Relaxed structures from a DFT study of these cases:
- the reaction AlCl3* + CO(g) → AlCl3(CO)* at a top Al atom (originally bonded to 3 O) on bare amorphous Al2O3
- the reaction AlCl3(CO)* + 3 H* (on O) → Al vacancy holding 3 H + AlCl3(CO)(g) at a top Al atom (originally bonded to 3 O) on bare amorphous Al2O3
- the reaction Al* + 3 HCl(g) + CO(g) → Al vacancy holding 3 H + AlCl3(CO)(g) at a top Al atom (originally bonded to 3 O) on bare amorphous Al2O3
- a top Al atom (originally bonded to 3 O) carrying 3 Cl (the surface has 3 H on its O atoms) on bare amorphous Al2O3
- a top Al atom (originally bonded to 3 O) carrying 3 Cl and 1 CO (the surface has 3 H on its O atoms) on bare amorphous Al2O3

They can include metastable forms and reference structures, such as a clean host or a free molecule. Learned potentials proposed many of the starting structures, and made any amorphous part.

A slab (Al35H9O57), relaxed in r2SCAN+rVV10 with the first 52 atoms held:
101
Lattice="10.3634 0 0 -0.0736 10.699 0 0 0 30" pbc="T T F"
H 0.559 4.656 6
H 9.607 0.713 6.199
H 5.632 10.403 6.731
O 0.467 5.129 6.829
O 9.748 10.666 6.761
H 9.216 6.821 7.071
O 5.081 10.394 7.52
H 5.85 3.325 7.611
H 1.074 0.032 7.696
O 8.667 6.339 7.703
O 9.895 2.857 7.856
O 7.309 9.059 7.923
O 7.394 1.112 8.008
O 5.21 2.731 8.013
O 2.407 3.369 8.13
Al 9.449 4.684 8.081
Al 1.776 5.05 8.104
O 2.843 6.349 8.106
Al 8.641 10.293 8.097
O 1.708 0.529 8.281
Al 1.059 2.227 8.485
Al 5.694 1.061 8.626
O 7.882 4.029 8.639
O 9.609 8.793 8.656
Al 8.473 2.212 8.85
Al 5.698 9.097 8.78
Al 8.071 7.672 8.858
O 3.776 9.044 9.201
Al 3.864 3.176 9.336
O 0.419 4.942 9.326
O 9.387 0.712 9.424
Al 3.141 7.388 9.432
O 4.031 1.361 9.509
O 6.329 7.542 9.528
Al 2.936 10.63 9.5
O 5.972 10.427 9.972
Al 6.879 4.149 10.114
O 0.801 2.328 10.245
O 5.134 4.168 10.174
Al 10.305 8.272 10.16
O 1.593 7.613 10.329
O 9.011 7.104 10.36
O 7.605 2.534 10.503
O 2.728 4.054 10.619
Al 0.226 0.58 10.739
O 4.096 6.629 10.674
Al 0.954 4.024 10.781
O 1.936 10.629 10.955
O 7.274 5.504 11.122
Al 5.875 6.843 11.183
O 9.971 9.604 11.252
Al 4.009 4.947 11.604
Al 5.858 10.068 11.664
Al 8.934 6.022 11.78
O 10.246 4.691 11.937
Al 8.057 1.784 11.981
Al 1.812 7.185 12.081
O 9.734 1.356 12.153
O 6.25 8.387 12.167
O 7.234 0.316 12.441
O 0.057 7.302 12.527
O 4.399 10.635 12.513
O 5.282 5.854 12.632
O 4.364 3.47 12.71
Al 2.424 10.411 12.727
O 2.54 5.751 12.847
O 2.561 8.593 12.779
Al 9.927 8.96 12.906
O 2.072 1.471 13.224
O 7.476 2.705 13.426
O 8.583 5.479 13.495
O 0.633 10.176 13.612
Al 0.296 1.222 13.67
Al 3.297 2.554 13.75
Al 5.793 3.201 13.739
Al 10.147 4.678 13.736
O 8.384 8.936 13.786
Al 6.539 8.319 14.013
Al 7.803 10.553 14.062
O 10.292 2.942 14.174
Al 4.822 0.149 14.273
Al 5.244 6.125 14.381
O 4.775 7.866 14.375
Al 3.191 8.509 14.431
O 4.821 1.884 14.526
Al 2.285 5.585 14.666
O 6.256 10.036 14.708
O 3.22 10.204 14.741
O 8.989 0.932 14.827
O 6.037 4.526 14.795
Al 8.672 2.663 14.863
O 2.479 3.661 14.852
Al 7.644 5.292 14.963
O 0.611 5.477 14.958
O 6.87 6.86 14.964
H 1.573 3.382 15.069
O 2.155 7.402 15.285
H 1.203 7.507 15.381
O 3.897 5.631 15.492
O 8.414 4.019 15.838
H 4.137 4.787 15.885

A slab (Al35H9O57), relaxed in r2SCAN+rVV10 with the first 52 atoms held:
101
Lattice="10.3634 0 0 -0.0736 10.699 0 0 0 30" pbc="T T F"
H 0.559 4.656 6
H 9.607 0.713 6.199
H 5.632 10.403 6.731
O 0.467 5.129 6.829
O 9.748 10.666 6.761
H 9.216 6.821 7.071
O 5.081 10.394 7.52
H 5.85 3.325 7.611
H 1.074 0.032 7.696
O 8.667 6.339 7.703
O 9.895 2.857 7.856
O 7.309 9.059 7.923
O 7.394 1.112 8.008
O 5.21 2.731 8.013
O 2.407 3.369 8.13
Al 9.449 4.684 8.081
Al 1.776 5.05 8.104
O 2.843 6.349 8.106
Al 8.641 10.293 8.097
O 1.708 0.529 8.281
Al 1.059 2.227 8.485
Al 5.694 1.061 8.626
O 7.882 4.029 8.639
O 9.609 8.793 8.656
Al 8.473 2.212 8.85
Al 5.698 9.097 8.78
Al 8.071 7.672 8.858
O 3.776 9.044 9.201
Al 3.864 3.176 9.336
O 0.419 4.942 9.326
O 9.387 0.712 9.424
Al 3.141 7.388 9.432
O 4.031 1.361 9.509
O 6.329 7.542 9.528
Al 2.936 10.63 9.5
O 5.972 10.427 9.972
Al 6.879 4.149 10.114
O 0.801 2.328 10.245
O 5.134 4.168 10.174
Al 10.305 8.272 10.16
O 1.593 7.613 10.329
O 9.011 7.104 10.36
O 7.605 2.534 10.503
O 2.728 4.054 10.619
Al 0.226 0.58 10.739
O 4.096 6.629 10.674
Al 0.954 4.024 10.781
O 1.936 10.629 10.955
O 7.274 5.504 11.122
Al 5.875 6.843 11.183
O 9.971 9.604 11.252
Al 4.009 4.947 11.604
Al 5.881 10.057 11.677
Al 8.92 6.024 11.772
O 10.213 4.703 11.925
Al 8.059 1.832 12.009
Al 1.808 7.139 12.076
O 6.38 8.396 12.13
O 9.745 1.346 12.178
O 7.224 0.357 12.468
O 0.056 7.309 12.499
O 5.245 5.921 12.64
O 4.364 10.483 12.611
O 4.433 3.409 12.673
O 2.49 5.616 12.67
Al 2.421 10.309 12.666
O 2.537 8.494 12.947
Al 9.948 8.961 12.891
O 2.163 1.332 13.318
O 7.476 2.752 13.47
O 8.593 5.566 13.524
Al 0.35 1.288 13.694
O 0.657 10.158 13.652
Al 3.353 2.516 13.773
Al 5.766 3.209 13.828
Al 10.181 4.796 13.751
O 8.452 8.999 13.81
Al 6.663 8.392 14.005
O 10.316 3.054 14.115
Al 7.891 10.639 14.079
Al 4.912 0.005 14.34
O 4.904 8.189 14.256
Al 5.173 6.298 14.367
O 4.868 1.762 14.512
Al 2.415 5.228 14.473
Al 3.197 8.149 14.614
O 9.1 1.015 14.832
Al 8.733 2.752 14.844
O 5.897 4.633 14.814
O 0.795 5.752 14.803
O 6.414 10.106 14.806
O 2.703 3.617 14.86
Al 7.551 5.328 14.935
O 6.837 6.922 14.974
O 3.528 6.411 15.089
H 0.942 8.778 15.141
O 3.382 9.981 15.145
H 1.046 7.108 15.233
O 1.505 8.051 15.459
H 2.782 10.463 15.719
O 8.399 4.103 15.805

A slab (Al35H9O57), relaxed in r2SCAN+rVV10 with the first 52 atoms held:
101
Lattice="10.3634 0 0 -0.0736 10.699 0 0 0 30" pbc="T T F"
H 0.559 4.656 6
H 9.607 0.713 6.199
H 5.632 10.403 6.731
O 0.467 5.129 6.829
O 9.748 10.666 6.761
H 9.216 6.821 7.071
O 5.081 10.394 7.52
H 5.85 3.325 7.611
H 1.074 0.032 7.696
O 8.667 6.339 7.703
O 9.895 2.857 7.856
O 7.309 9.059 7.923
O 7.394 1.112 8.008
O 5.21 2.731 8.013
O 2.407 3.369 8.13
Al 9.449 4.684 8.081
Al 1.776 5.05 8.104
O 2.843 6.349 8.106
Al 8.641 10.293 8.097
O 1.708 0.529 8.281
Al 1.059 2.227 8.485
Al 5.694 1.061 8.626
O 7.882 4.029 8.639
O 9.609 8.793 8.656
Al 8.473 2.212 8.85
Al 5.698 9.097 8.78
Al 8.071 7.672 8.858
O 3.776 9.044 9.201
Al 3.864 3.176 9.336
O 0.419 4.942 9.326
O 9.387 0.712 9.424
Al 3.141 7.388 9.432
O 4.031 1.361 9.509
O 6.329 7.542 9.528
Al 2.936 10.63 9.5
O 5.972 10.427 9.972
Al 6.879 4.149 10.114
O 0.801 2.328 10.245
O 5.134 4.168 10.174
Al 10.305 8.272 10.16
O 1.593 7.613 10.329
O 9.011 7.104 10.36
O 7.605 2.534 10.503
O 2.728 4.054 10.619
Al 0.226 0.58 10.739
O 4.096 6.629 10.674
Al 0.954 4.024 10.781
O 1.936 10.629 10.955
O 7.274 5.504 11.122
Al 5.875 6.843 11.183
O 9.971 9.604 11.252
Al 4.009 4.947 11.604
Al 8.959 6.021 11.735
Al 5.851 10.138 11.696
Al 8.099 1.872 12.011
O 10.154 4.647 11.996
Al 1.854 7.177 12.049
O 9.769 1.361 12.159
O 6.272 8.41 12.164
O 7.212 0.408 12.501
O 0.127 7.333 12.477
O 2.485 5.63 12.63
O 4.35 10.496 12.608
O 5.218 5.981 12.65
Al 2.439 10.38 12.683
O 4.564 3.455 12.789
O 2.58 8.504 12.95
Al 10.068 8.985 12.903
O 2.176 1.446 13.281
O 7.574 2.895 13.357
O 8.529 5.913 13.464
O 0.757 10.214 13.585
Al 0.363 1.308 13.69
Al 3.378 2.591 13.799
Al 6.902 8.34 13.829
O 8.538 9.023 13.795
Al 9.896 4.703 13.907
Al 5.897 3.017 14.076
Al 7.839 10.649 14.113
O 10.305 2.997 14.212
Al 2.384 5.328 14.388
Al 5.06 6.053 14.351
Al 4.74 10.655 14.393
O 4.753 1.692 14.56
O 6.327 9.871 14.634
Al 2.744 8.309 14.738
O 9.156 0.936 14.775
Al 7.488 5.47 14.794
O 0.724 5.693 14.787
Al 8.628 2.675 14.931
O 2.845 3.8 14.881
O 5.933 4.61 14.901
O 3.505 6.655 14.928
O 6.514 7.01 14.871
H 0.603 6.644 15.094
O 3.531 9.749 15.162
O 8.696 4.406 15.422
O 1.184 8.04 15.504
O 7.016 2.209 15.607
H 0.688 8.838 15.699
H 6.666 2.264 16.497

A slab (Al35H9O57), relaxed in r2SCAN+rVV10 with the first 52 atoms held:
101
Lattice="10.3634 0 0 -0.0736 10.699 0 0 0 30" pbc="T T F"
H 0.559 4.656 6
H 9.607 0.713 6.199
H 5.632 10.403 6.731
O 0.467 5.129 6.829
O 9.748 10.666 6.761
H 9.216 6.821 7.071
O 5.081 10.394 7.52
H 5.85 3.325 7.611
H 1.074 0.032 7.696
O 8.667 6.339 7.703
O 9.895 2.857 7.856
O 7.309 9.059 7.923
O 7.394 1.112 8.008
O 5.21 2.731 8.013
O 2.407 3.369 8.13
Al 9.449 4.684 8.081
Al 1.776 5.05 8.104
O 2.843 6.349 8.106
Al 8.641 10.293 8.097
O 1.708 0.529 8.281
Al 1.059 2.227 8.485
Al 5.694 1.061 8.626
O 7.882 4.029 8.639
O 9.609 8.793 8.656
Al 8.473 2.212 8.85
Al 5.698 9.097 8.78
Al 8.071 7.672 8.858
O 3.776 9.044 9.201
Al 3.864 3.176 9.336
O 0.419 4.942 9.326
O 9.387 0.712 9.424
Al 3.141 7.388 9.432
O 4.031 1.361 9.509
O 6.329 7.542 9.528
Al 2.936 10.63 9.5
O 5.972 10.427 9.972
Al 6.879 4.149 10.114
O 0.801 2.328 10.245
O 5.134 4.168 10.174
Al 10.305 8.272 10.16
O 1.593 7.613 10.329
O 9.011 7.104 10.36
O 7.605 2.534 10.503
O 2.728 4.054 10.619
Al 0.226 0.58 10.739
O 4.096 6.629 10.674
Al 0.954 4.024 10.781
O 1.936 10.629 10.955
O 7.274 5.504 11.122
Al 5.875 6.843 11.183
O 9.971 9.604 11.252
Al 4.009 4.947 11.604
Al 5.882 10.108 11.678
Al 8.938 6.045 11.789
Al 8.112 1.817 11.976
O 10.137 4.652 11.993
Al 1.871 7.166 12.044
O 9.788 1.351 12.182
O 6.281 8.397 12.154
O 7.283 0.342 12.428
O 0.15 7.329 12.483
O 2.481 5.615 12.63
O 5.216 5.926 12.629
O 4.405 10.541 12.579
O 4.551 3.455 12.707
Al 2.515 10.359 12.68
O 2.611 8.505 12.923
Al 10.113 8.981 12.91
O 2.306 1.433 13.292
O 7.566 2.738 13.427
O 8.536 5.909 13.544
Al 0.515 1.32 13.618
O 0.788 10.247 13.568
Al 3.474 2.591 13.839
Al 6.926 8.35 13.823
O 8.574 9.02 13.765
Al 5.905 3.237 13.852
Al 9.909 4.739 13.907
O 0.08 2.979 14.112
Al 7.89 10.623 14.056
Al 5.146 6.046 14.343
Al 4.89 0.031 14.358
Al 2.433 5.343 14.398
O 4.995 1.793 14.535
O 6.37 9.921 14.598
Al 2.814 8.328 14.721
Al 8.82 2.659 14.775
O 0.764 5.656 14.823
O 6.436 7.091 14.827
O 9.045 0.953 14.897
O 2.956 3.824 14.882
O 6.082 4.633 14.903
O 3.559 6.667 14.89
O 3.533 9.847 15.045
H 0.639 6.606 15.138
Al 7.666 5.69 15.183
O 8.731 4.236 15.375
O 1.252 8.027 15.455
H 0.754 8.719 15.89
O 8.292 6.609 16.518
H 8.942 6.158 17.058

A slab (Al35H9O57), relaxed in r2SCAN+rVV10 with the first 52 atoms held:
101
Lattice="10.3634 0 0 -0.0736 10.699 0 0 0 30" pbc="T T F"
H 0.559 4.656 6
H 9.607 0.713 6.199
H 5.632 10.403 6.731
O 0.467 5.129 6.829
O 9.748 10.666 6.761
H 9.216 6.821 7.071
O 5.081 10.394 7.52
H 5.85 3.325 7.611
H 1.074 0.032 7.696
O 8.667 6.339 7.703
O 9.895 2.857 7.856
O 7.309 9.059 7.923
O 7.394 1.112 8.008
O 5.21 2.731 8.013
O 2.407 3.369 8.13
Al 9.449 4.684 8.081
Al 1.776 5.05 8.104
O 2.843 6.349 8.106
Al 8.641 10.293 8.097
O 1.708 0.529 8.281
Al 1.059 2.227 8.485
Al 5.694 1.061 8.626
O 7.882 4.029 8.639
O 9.609 8.793 8.656
Al 8.473 2.212 8.85
Al 5.698 9.097 8.78
Al 8.071 7.672 8.858
O 3.776 9.044 9.201
Al 3.864 3.176 9.336
O 0.419 4.942 9.326
O 9.387 0.712 9.424
Al 3.141 7.388 9.432
O 4.031 1.361 9.509
O 6.329 7.542 9.528
Al 2.936 10.63 9.5
O 5.972 10.427 9.972
Al 6.879 4.149 10.114
O 0.801 2.328 10.245
O 5.134 4.168 10.174
Al 10.305 8.272 10.16
O 1.593 7.613 10.329
O 9.011 7.104 10.36
O 7.605 2.534 10.503
O 2.728 4.054 10.619
Al 0.226 0.58 10.739
O 4.096 6.629 10.674
Al 0.954 4.024 10.781
O 1.936 10.629 10.955
O 7.274 5.504 11.122
Al 5.875 6.843 11.183
O 9.971 9.604 11.252
Al 4.009 4.947 11.604
Al 5.894 10.12 11.676
Al 8.979 6.049 11.772
Al 8.1 1.836 11.993
O 10.151 4.609 12.009
Al 1.844 7.155 12.02
O 6.288 8.398 12.141
O 9.782 1.409 12.169
O 0.105 7.295 12.423
O 7.266 0.365 12.478
O 4.408 10.564 12.548
O 2.475 5.629 12.644
Al 2.533 10.405 12.645
O 4.589 3.478 12.683
O 5.203 5.975 12.665
O 2.583 8.548 12.809
Al 10.207 8.95 13.057
O 2.36 1.56 13.184
O 7.582 2.812 13.411
Al 0.616 1.433 13.482
O 8.53 5.848 13.506
O 0.808 10.39 13.505
Al 3.506 2.668 13.834
Al 5.917 3.24 13.829
Al 6.904 8.329 13.799
O 8.56 9.022 13.83
Al 9.947 4.695 13.904
Al 7.803 10.613 14.129
O 0.005 2.906 14.214
Al 4.836 0.036 14.327
Al 2.338 5.398 14.43
Al 5.058 6.077 14.378
O 4.993 1.802 14.52
Al 2.639 8.396 14.604
O 6.269 9.843 14.581
Al 8.735 2.64 14.864
O 3.061 3.934 14.875
O 6.036 4.646 14.895
O 0.695 5.617 14.86
O 3.472 6.774 14.904
O 6.472 7.06 14.876
H 0.669 7.244 14.909
O 0.888 8.208 14.869
O 3.388 9.911 14.936
Al 7.616 5.608 15.013
O 8.639 0.98 15.186
O 8.658 4.243 15.448
H 8.913 7.579 16.027
H 9.652 6.213 16.127
O 8.77 6.641 16.216

A slab (Al35H9O57), relaxed in r2SCAN+rVV10 with the first 52 atoms held:
101
Lattice="10.3634 0 0 -0.0736 10.699 0 0 0 30" pbc="T T F"
H 0.559 4.656 6
H 9.607 0.713 6.199
H 5.632 10.403 6.731
O 0.467 5.129 6.829
O 9.748 10.666 6.761
H 9.216 6.821 7.071
O 5.081 10.394 7.52
H 5.85 3.325 7.611
H 1.074 0.032 7.696
O 8.667 6.339 7.703
O 9.895 2.857 7.856
O 7.309 9.059 7.923
O 7.394 1.112 8.008
O 5.21 2.731 8.013
O 2.407 3.369 8.13
Al 9.449 4.684 8.081
Al 1.776 5.05 8.104
O 2.843 6.349 8.106
Al 8.641 10.293 8.097
O 1.708 0.529 8.281
Al 1.059 2.227 8.485
Al 5.694 1.061 8.626
O 7.882 4.029 8.639
O 9.609 8.793 8.656
Al 8.473 2.212 8.85
Al 5.698 9.097 8.78
Al 8.071 7.672 8.858
O 3.776 9.044 9.201
Al 3.864 3.176 9.336
O 0.419 4.942 9.326
O 9.387 0.712 9.424
Al 3.141 7.388 9.432
O 4.031 1.361 9.509
O 6.329 7.542 9.528
Al 2.936 10.63 9.5
O 5.972 10.427 9.972
Al 6.879 4.149 10.114
O 0.801 2.328 10.245
O 5.134 4.168 10.174
Al 10.305 8.272 10.16
O 1.593 7.613 10.329
O 9.011 7.104 10.36
O 7.605 2.534 10.503
O 2.728 4.054 10.619
Al 0.226 0.58 10.739
O 4.096 6.629 10.674
Al 0.954 4.024 10.781
O 1.936 10.629 10.955
O 7.274 5.504 11.122
Al 5.875 6.843 11.183
O 9.971 9.604 11.252
Al 4.009 4.947 11.604
Al 5.883 10.108 11.676
Al 8.938 6.05 11.793
Al 8.112 1.817 11.976
O 10.133 4.651 11.997
Al 1.87 7.165 12.044
O 6.285 8.396 12.147
O 9.789 1.353 12.182
O 7.284 0.34 12.427
O 0.15 7.331 12.48
O 2.484 5.615 12.63
O 5.217 5.933 12.631
O 4.407 10.537 12.578
O 4.56 3.457 12.704
Al 2.519 10.359 12.677
O 2.609 8.506 12.923
Al 10.119 8.983 12.915
O 2.319 1.438 13.28
O 7.57 2.739 13.423
Al 0.534 1.329 13.604
O 8.531 5.929 13.55
O 0.792 10.257 13.562
Al 3.483 2.594 13.836
Al 6.93 8.343 13.81
O 8.576 9.02 13.77
Al 5.912 3.239 13.85
Al 9.903 4.739 13.912
O 0.084 2.97 14.115
Al 7.885 10.623 14.056
Al 5.145 6.05 14.345
Al 4.891 0.028 14.356
Al 2.433 5.344 14.4
O 5.001 1.791 14.53
O 6.368 9.911 14.596
Al 2.809 8.33 14.721
Al 8.824 2.653 14.778
O 0.765 5.652 14.817
O 6.428 7.105 14.842
O 9.017 0.949 14.922
O 2.966 3.827 14.878
O 6.081 4.637 14.901
O 3.559 6.67 14.891
O 3.536 9.845 15.048
Al 7.665 5.676 15.195
H 0.623 6.582 15.169
O 8.733 4.238 15.349
O 1.239 8.04 15.437
H 0.793 8.701 15.967
O 8.312 6.476 16.591
H 7.864 7.261 16.902

A slab (Al35H9O57), relaxed in r2SCAN+rVV10 with the first 52 atoms held:
101
Lattice="10.3634 0 0 -0.0736 10.699 0 0 0 30" pbc="T T F"
H 0.559 4.656 6
H 9.607 0.713 6.199
H 5.632 10.403 6.731
O 0.467 5.129 6.829
O 9.748 10.666 6.761
H 9.216 6.821 7.071
O 5.081 10.394 7.52
H 5.85 3.325 7.611
H 1.074 0.032 7.696
O 8.667 6.339 7.703
O 9.895 2.857 7.856
O 7.309 9.059 7.923
O 7.394 1.112 8.008
O 5.21 2.731 8.013
O 2.407 3.369 8.13
Al 9.449 4.684 8.081
Al 1.776 5.05 8.104
O 2.843 6.349 8.106
Al 8.641 10.293 8.097
O 1.708 0.529 8.281
Al 1.059 2.227 8.485
Al 5.694 1.061 8.626
O 7.882 4.029 8.639
O 9.609 8.793 8.656
Al 8.473 2.212 8.85
Al 5.698 9.097 8.78
Al 8.071 7.672 8.858
O 3.776 9.044 9.201
Al 3.864 3.176 9.336
O 0.419 4.942 9.326
O 9.387 0.712 9.424
Al 3.141 7.388 9.432
O 4.031 1.361 9.509
O 6.329 7.542 9.528
Al 2.936 10.63 9.5
O 5.972 10.427 9.972
Al 6.879 4.149 10.114
O 0.801 2.328 10.245
O 5.134 4.168 10.174
Al 10.305 8.272 10.16
O 1.593 7.613 10.329
O 9.011 7.104 10.36
O 7.605 2.534 10.503
O 2.728 4.054 10.619
Al 0.226 0.58 10.739
O 4.096 6.629 10.674
Al 0.954 4.024 10.781
O 1.936 10.629 10.955
O 7.274 5.504 11.122
Al 5.875 6.843 11.183
O 9.971 9.604 11.252
Al 4.009 4.947 11.604
Al 5.93 10.071 11.68
Al 8.928 6.139 11.815
Al 8.102 1.782 11.957
Al 1.862 7.154 12.02
O 10.099 4.635 12.095
O 6.352 8.37 12.108
O 9.802 1.414 12.182
O 0.129 7.297 12.441
O 7.286 0.335 12.467
O 4.435 10.546 12.514
O 2.461 5.61 12.646
Al 2.586 10.384 12.636
O 4.575 3.491 12.674
O 5.183 5.996 12.681
O 2.623 8.525 12.806
Al 10.223 8.963 13.045
O 2.394 1.551 13.142
O 7.565 2.819 13.309
O 8.152 6.507 13.386
Al 0.674 1.37 13.464
O 0.867 10.355 13.493
Al 7.143 8.106 13.705
Al 3.528 2.643 13.83
Al 5.922 3.253 13.785
Al 10.209 4.527 13.921
O 8.647 9.102 13.865
Al 7.747 10.584 14.158
O 0.08 2.783 14.292
Al 4.818 10.695 14.295
Al 2.414 5.415 14.443
Al 5.093 6.141 14.401
O 5.028 1.789 14.478
O 6.272 9.747 14.523
Al 2.675 8.412 14.605
Al 8.703 2.652 14.72
O 6.092 4.667 14.846
O 3.036 3.899 14.869
O 0.759 5.612 14.872
Al 7.609 5.733 14.908
O 3.493 6.782 14.923
O 0.944 8.22 14.921
O 3.388 9.951 14.89
O 8.743 4.375 15.003
O 6.414 7.131 15.013
H 0.718 7.268 14.955
O 8.466 1.057 15.203
H 9.709 6.22 16.016
O 8.805 6.569 16.198
H 8.873 7.533 16.221

A slab (Al35H9O57), relaxed in r2SCAN+rVV10 with the first 52 atoms held:
101
Lattice="10.3634 0 0 -0.0736 10.699 0 0 0 30" pbc="T T F"
H 0.559 4.656 6
H 9.607 0.713 6.199
H 5.632 10.403 6.731
O 0.467 5.129 6.829
O 9.748 10.666 6.761
H 9.216 6.821 7.071
O 5.081 10.394 7.52
H 5.85 3.325 7.611
H 1.074 0.032 7.696
O 8.667 6.339 7.703
O 9.895 2.857 7.856
O 7.309 9.059 7.923
O 7.394 1.112 8.008
O 5.21 2.731 8.013
O 2.407 3.369 8.13
Al 9.449 4.684 8.081
Al 1.776 5.05 8.104
O 2.843 6.349 8.106
Al 8.641 10.293 8.097
O 1.708 0.529 8.281
Al 1.059 2.227 8.485
Al 5.694 1.061 8.626
O 7.882 4.029 8.639
O 9.609 8.793 8.656
Al 8.473 2.212 8.85
Al 5.698 9.097 8.78
Al 8.071 7.672 8.858
O 3.776 9.044 9.201
Al 3.864 3.176 9.336
O 0.419 4.942 9.326
O 9.387 0.712 9.424
Al 3.141 7.388 9.432
O 4.031 1.361 9.509
O 6.329 7.542 9.528
Al 2.936 10.63 9.5
O 5.972 10.427 9.972
Al 6.879 4.149 10.114
O 0.801 2.328 10.245
O 5.134 4.168 10.174
Al 10.305 8.272 10.16
O 1.593 7.613 10.329
O 9.011 7.104 10.36
O 7.605 2.534 10.503
O 2.728 4.054 10.619
Al 0.226 0.58 10.739
O 4.096 6.629 10.674
Al 0.954 4.024 10.781
O 1.936 10.629 10.955
O 7.274 5.504 11.122
Al 5.875 6.843 11.183
O 9.971 9.604 11.252
Al 4.009 4.947 11.604
Al 8.882 5.916 11.748
Al 5.981 10.092 11.701
O 10.058 4.63 11.839
Al 8.177 1.887 12
Al 1.977 7.201 12.043
O 6.407 8.377 12.145
O 9.872 1.392 12.221
O 7.34 0.402 12.437
O 2.465 5.623 12.621
O 5.199 5.975 12.643
Al 2.626 10.394 12.642
O 4.485 10.544 12.585
O 4.58 3.516 12.76
O 0.344 7.457 12.848
O 2.754 8.53 12.884
Al 10.184 9.144 12.89
O 2.379 1.438 13.232
O 7.656 2.928 13.362
O 8.376 6.511 13.402
O 0.935 10.252 13.574
Al 0.583 1.253 13.661
Al 3.54 2.564 13.823
Al 7.23 8.086 13.759
O 8.721 9.122 13.811
Al 5.98 3.273 13.866
Al 7.874 10.653 14.091
Al 2.311 5.316 14.358
Al 5.13 6.094 14.365
Al 4.895 10.673 14.381
O 5.054 1.787 14.523
O 0.385 2.764 14.539
Al 10.011 6.996 14.558
O 6.427 9.859 14.588
Al 8.956 2.899 14.697
Al 2.824 8.33 14.673
O 9.008 1.12 14.761
H 1.244 3.245 14.756
O 2.727 3.726 14.813
O 0.635 5.522 14.845
O 6.076 4.679 14.909
O 3.469 6.62 14.893
O 6.375 7.136 14.945
O 3.569 9.817 15.073
Al 7.719 5.785 15.207
H 0.004 4.921 15.319
O 1.11 8.084 15.267
O 8.669 4.324 15.543
O 8.866 6.983 15.826
H 0.88 8.358 16.161

A slab (Al35H9O57), relaxed in r2SCAN+rVV10 with the first 52 atoms held:
101
Lattice="10.3634 0 0 -0.0736 10.699 0 0 0 30" pbc="T T F"
H 0.559 4.656 6
H 9.607 0.713 6.199
H 5.632 10.403 6.731
O 0.467 5.129 6.829
O 9.748 10.666 6.761
H 9.216 6.821 7.071
O 5.081 10.394 7.52
H 5.85 3.325 7.611
H 1.074 0.032 7.696
O 8.667 6.339 7.703
O 9.895 2.857 7.856
O 7.309 9.059 7.923
O 7.394 1.112 8.008
O 5.21 2.731 8.013
O 2.407 3.369 8.13
Al 9.449 4.684 8.081
Al 1.776 5.05 8.104
O 2.843 6.349 8.106
Al 8.641 10.293 8.097
O 1.708 0.529 8.281
Al 1.059 2.227 8.485
Al 5.694 1.061 8.626
O 7.882 4.029 8.639
O 9.609 8.793 8.656
Al 8.473 2.212 8.85
Al 5.698 9.097 8.78
Al 8.071 7.672 8.858
O 3.776 9.044 9.201
Al 3.864 3.176 9.336
O 0.419 4.942 9.326
O 9.387 0.712 9.424
Al 3.141 7.388 9.432
O 4.031 1.361 9.509
O 6.329 7.542 9.528
Al 2.936 10.63 9.5
O 5.972 10.427 9.972
Al 6.879 4.149 10.114
O 0.801 2.328 10.245
O 5.134 4.168 10.174
Al 10.305 8.272 10.16
O 1.593 7.613 10.329
O 9.011 7.104 10.36
O 7.605 2.534 10.503
O 2.728 4.054 10.619
Al 0.226 0.58 10.739
O 4.096 6.629 10.674
Al 0.954 4.024 10.781
O 1.936 10.629 10.955
O 7.274 5.504 11.122
Al 5.875 6.843 11.183
O 9.971 9.604 11.252
Al 4.009 4.947 11.604
Al 8.896 5.899 11.741
Al 5.95 10.118 11.694
O 10.056 4.614 11.822
Al 8.174 1.899 12.004
Al 1.974 7.187 12.034
O 9.851 1.386 12.215
O 6.373 8.393 12.153
O 7.323 0.406 12.446
O 2.521 5.634 12.619
O 5.213 5.986 12.643
O 4.45 10.542 12.582
O 4.6 3.451 12.671
Al 2.575 10.42 12.656
O 0.296 7.421 12.769
O 2.683 8.556 12.88
Al 10.166 9.127 12.91
O 2.346 1.479 13.265
O 7.633 2.907 13.377
O 8.468 6.332 13.497
O 0.867 10.305 13.598
Al 0.552 1.36 13.67
Al 3.543 2.596 13.82
Al 5.945 3.246 13.825
Al 7.085 8.219 13.802
O 8.674 9.084 13.833
Al 7.874 10.665 14.085
O 0.206 2.932 14.413
Al 2.388 5.309 14.383
Al 5.101 6.1 14.362
Al 10.097 6.716 14.427
Al 4.853 10.682 14.368
O 5.059 1.765 14.503
H 0.527 3.902 14.512
O 6.401 9.846 14.573
Al 2.777 8.338 14.664
O 8.997 1.095 14.826
Al 8.838 2.872 14.791
O 6.029 4.672 14.833
O 0.734 5.371 14.756
O 3.075 3.845 14.864
O 3.494 6.697 14.895
O 6.437 7.092 14.947
Al 7.642 5.623 15.081
O 3.529 9.826 15.065
O 1.049 8.027 15.217
O 8.4 4.193 15.729
H 0.68 8.69 15.808
O 8.954 6.78 15.871
H 9.363 6.356 16.633
